Relaxed structures from a DFT study of gaseous MoOS2; name: oxodisulfidomolybdenum

They can include metastable forms and fragments. An ion may have rearranged or come apart. Learned potentials proposed many of the starting structures.

The neutral form of MoOS2 (1 Mo, 1 O and 2 S atoms, singlet), relaxed in ωB97X-D3(BJ):
4
pbc="F F F"
Mo -0.171 -0.352 -0.283
O -0.327 0.862 -1.415
S -1.347 0.066 1.414
S 1.845 -0.576 0.284

The cation of MoOS2 (1 Mo, 1 O and 2 S atoms, charge +1, doublet), relaxed in ωB97X-D3(BJ):
4
pbc="F F F"
Mo -0.331 -0.396 -0.715
O -0.431 0.875 -1.727
S -0.544 -0.052 1.546
S 1.306 -0.427 0.896

The anion of MoOS2 (1 Mo, 1 O and 2 S atoms, charge -1, doublet), relaxed in ωB97X-D3(BJ):
4
pbc="F F F"
Mo -0.023 0.04 -0.087
O -0.421 0.739 -1.578
S -1.495 0.048 1.495
S 1.939 -0.827 0.169
